Relaxed structures: Pmc21 AlGaN2(100) [wurtzite (11-20)] on Pna21 CdP2(100)

1 cell of AlGaN2(100) on 1 of CdP2(100), with [001] along [001]; the film is strained by +1.6% and −0.6% in the plane and −0.1% along its normal. The learned potential PET-MAD placed the film on the substrate, for up to three pairs of terminations. DFT then relaxed up to 6 Å on each side of the interface, with the rest of the substrate held and the rest of the film rigid, and the same atoms of each slab alone.

The interface (12 Al, 8 Cd, 12 Ga, 24 N and 16 P atoms), relaxed in r2SCAN+rVV10:
72
Lattice="5.1701 0 0 0 5.4024 0 0 0 50.4" pbc="T T F"
P 4.522 2.498 6.873
Cd 2.795 0.645 7.158
P 3.411 3.843 8.165
P 0.71 1.497 8.317
P 1.788 3.017 9.423
Cd 0.014 4.845 9.764
Cd 2.588 2.16 11.657
P 4.375 0.318 11.992
P 3.357 4.176 13.116
P 0.772 1.226 13.24
P 1.79 5.085 14.364
Cd 0.003 3.242 14.699
Cd 2.588 0.541 16.617
P 4.375 2.384 16.952
P 3.357 3.927 18.075
P 0.772 1.475 18.2
P 1.79 3.019 19.323
Cd 0.003 4.861 19.658
Cd 2.616 2.166 21.571
P 4.27 0.192 21.896
P 0.718 1.186 22.973
P 3.332 4.128 23.213
P 1.741 5.253 24.273
Cd 0.295 3.197 24.498
N 1.529 2.474 26.348
Al 0.844 0.749 26.418
N 4.198 0.76 26.383
Al 3.332 2.319 26.553
Ga 0.857 3.394 27.902
N 4.053 3.364 27.912
N 1.49 5.226 27.918
Ga 3.463 5.204 27.872
Al 0.864 0.697 29.485
N 4.128 0.724 29.486
N 1.544 2.459 29.479
Al 3.451 2.483 29.506
Ga 3.447 5.204 31.05
Ga 0.864 3.385 31.053
N 4.061 3.356 31.054
N 1.474 5.232 31.05
Al 0.867 0.695 32.62
N 4.132 0.723 32.619
N 1.545 2.459 32.62
Al 3.45 2.487 32.619
Ga 0.859 3.383 34.189
N 4.053 3.357 34.188
N 1.469 5.228 34.189
Ga 3.444 5.201 34.188
Al 0.867 0.695 35.758
N 4.132 0.723 35.757
N 1.545 2.459 35.758
Al 3.45 2.487 35.757
Ga 0.859 3.383 37.327
N 4.053 3.357 37.326
N 1.469 5.228 37.327
Ga 3.444 5.201 37.326
Al 0.862 0.695 38.89
N 4.126 0.727 38.891
N 1.54 2.454 38.892
Al 3.446 2.485 38.889
Ga 0.859 3.389 40.439
Ga 3.444 5.194 40.438
N 4.051 3.34 40.461
N 1.467 5.241 40.462
N 4.137 0.721 42.037
N 1.55 2.459 42.038
Al 0.871 0.716 42.062
Al 3.453 2.463 42.062
Ga 0.739 3.558 43.385
Ga 3.324 5.022 43.382
N 4.096 3.351 43.556
N 1.513 5.229 43.559

The strained slab of Pmc21 AlGaN2(100) [wurtzite (11-20)] alone (12 Al, 12 Ga and 24 N atoms), relaxed in r2SCAN+rVV10:
48
Lattice="5.1701 0 0 0 5.4024 0 0 0 30.24" pbc="T T F"
N 4.174 0.7 6.508
N 1.589 2.433 6.508
Al 0.77 0.85 6.717
Al 3.355 2.283 6.717
Ga 0.882 3.372 8.022
Ga 3.467 5.163 8.023
N 4.077 3.33 8.075
N 1.492 5.205 8.075
N 4.138 0.694 9.639
N 1.552 2.439 9.64
Al 0.876 0.675 9.662
Al 3.461 2.458 9.661
N 4.068 3.331 11.215
Ga 0.872 3.358 11.208
N 1.484 5.205 11.216
Ga 3.458 5.178 11.208
Al 0.875 0.671 12.78
N 4.14 0.699 12.78
N 1.553 2.435 12.78
Al 3.458 2.463 12.78
N 4.062 3.332 14.349
Ga 0.867 3.359 14.349
N 1.477 5.203 14.349
Ga 3.452 5.177 14.349
Al 0.875 0.671 15.918
N 4.14 0.699 15.918
N 1.553 2.435 15.918
Al 3.458 2.463 15.918
N 4.062 3.332 17.487
Ga 0.867 3.359 17.488
N 1.477 5.203 17.487
Ga 3.452 5.177 17.487
Al 3.454 2.461 19.05
Al 0.87 0.671 19.051
N 4.134 0.703 19.052
N 1.548 2.43 19.052
N 4.059 3.316 20.622
Ga 0.867 3.364 20.599
N 1.475 5.217 20.622
Ga 3.453 5.17 20.599
Al 0.879 0.692 22.223
N 4.145 0.697 22.198
N 1.558 2.435 22.198
Al 3.461 2.438 22.222
Ga 0.747 3.534 23.545
Ga 3.333 4.998 23.543
N 4.104 3.327 23.717
N 1.521 5.205 23.72

The interface (12 Al, 8 Cd, 12 Ga, 24 N and 16 P atoms), relaxed in r2SCAN+rVV10:
72
Lattice="5.1701 0 0 0 5.4024 0 0 0 50.4" pbc="T T F"
P 4.522 2.498 6.846
Cd 2.795 0.645 7.131
P 3.411 3.843 8.138
P 0.71 1.497 8.29
P 1.788 3.017 9.396
Cd 0.014 4.845 9.737
Cd 2.588 2.16 11.63
P 4.375 0.318 11.965
P 3.357 4.176 13.089
P 0.772 1.226 13.213
P 1.79 5.085 14.337
Cd 0.003 3.242 14.672
Cd 2.588 0.541 16.59
P 4.375 2.384 16.925
P 3.357 3.927 18.048
P 0.772 1.475 18.173
P 1.79 3.019 19.296
Cd 0.003 4.861 19.631
Cd 2.6 2.169 21.551
P 4.267 0.202 21.868
P 0.706 1.192 22.963
P 3.334 4.13 23.174
P 1.73 5.23 24.234
Cd 0.267 3.19 24.512
Ga 0.879 0.647 26.393
N 4.169 0.614 26.409
N 1.499 2.465 26.374
Ga 3.359 2.271 26.518
Al 0.893 3.337 27.906
N 4.161 3.36 27.893
N 1.597 5.078 27.907
Al 3.498 5.114 27.882
Ga 0.889 0.607 29.475
N 4.086 0.571 29.487
Ga 3.476 2.416 29.493
N 1.502 2.457 29.478
Al 0.897 3.32 31.047
N 4.161 3.352 31.042
N 1.573 5.079 31.042
Al 3.478 5.111 31.046
Ga 0.89 0.604 32.612
N 4.084 0.577 32.611
N 1.5 2.448 32.612
Ga 3.475 2.422 32.611
Al 0.898 3.318 34.181
N 4.163 3.346 34.18
N 1.576 5.082 34.181
Al 3.481 5.11 34.18
Ga 0.89 0.604 35.75
N 4.084 0.577 35.749
N 1.5 2.448 35.75
Ga 3.475 2.422 35.749
Al 0.898 3.318 37.319
N 4.163 3.346 37.318
N 1.576 5.082 37.319
Al 3.481 5.11 37.318
Ga 0.897 0.604 38.886
N 4.093 0.574 38.882
Ga 3.482 2.421 38.886
N 1.508 2.45 38.882
Al 0.899 3.321 40.432
Al 3.483 5.105 40.432
N 4.159 3.341 40.456
N 1.573 5.086 40.456
N 4.103 0.58 42.019
N 1.518 2.445 42.021
Ga 0.906 0.616 42.071
Ga 3.49 2.409 42.072
Al 0.798 3.496 43.37
Al 3.382 4.931 43.367
N 4.204 3.351 43.579
N 1.619 5.076 43.578

The strained slab of Pmc21 AlGaN2(100) [wurtzite (11-20)] alone (12 Al, 12 Ga and 24 N atoms), relaxed in r2SCAN+rVV10:
48
Lattice="5.1701 0 0 0 5.4024 0 0 0 30.24" pbc="T T F"
N 4.133 0.562 6.519
N 1.548 2.421 6.519
Ga 0.78 0.748 6.682
Ga 3.365 2.235 6.682
Al 0.906 3.312 8.012
N 4.175 3.33 8.039
N 1.59 5.055 8.039
Al 3.491 5.073 8.012
N 4.087 0.544 9.62
Ga 0.892 0.588 9.631
N 1.502 2.439 9.62
Ga 3.477 2.395 9.63
Al 0.897 3.297 11.183
N 4.162 3.33 11.186
N 1.577 5.056 11.187
Al 3.482 5.089 11.183
Ga 0.892 0.583 12.752
N 4.087 0.556 12.751
N 1.502 2.427 12.752
Ga 3.477 2.401 12.751
Al 0.9 3.297 14.321
N 4.165 3.325 14.32
N 1.578 5.061 14.321
Al 3.483 5.089 14.321
Ga 0.892 0.583 15.89
N 4.087 0.556 15.89
N 1.502 2.427 15.89
Ga 3.477 2.401 15.889
Al 0.9 3.297 17.459
N 4.165 3.325 17.458
N 1.578 5.061 17.459
Al 3.483 5.089 17.459
Ga 0.899 0.584 19.027
N 4.095 0.553 19.022
N 1.511 2.429 19.022
Ga 3.484 2.4 19.026
Al 0.901 3.3 20.572
N 4.161 3.32 20.596
N 1.575 5.065 20.596
Al 3.485 5.084 20.572
Ga 0.908 0.595 22.211
N 4.105 0.559 22.16
N 1.52 2.424 22.161
Ga 3.492 2.388 22.213
Al 0.8 3.475 23.511
Al 3.385 4.91 23.508
N 4.207 3.33 23.719
N 1.621 5.055 23.718
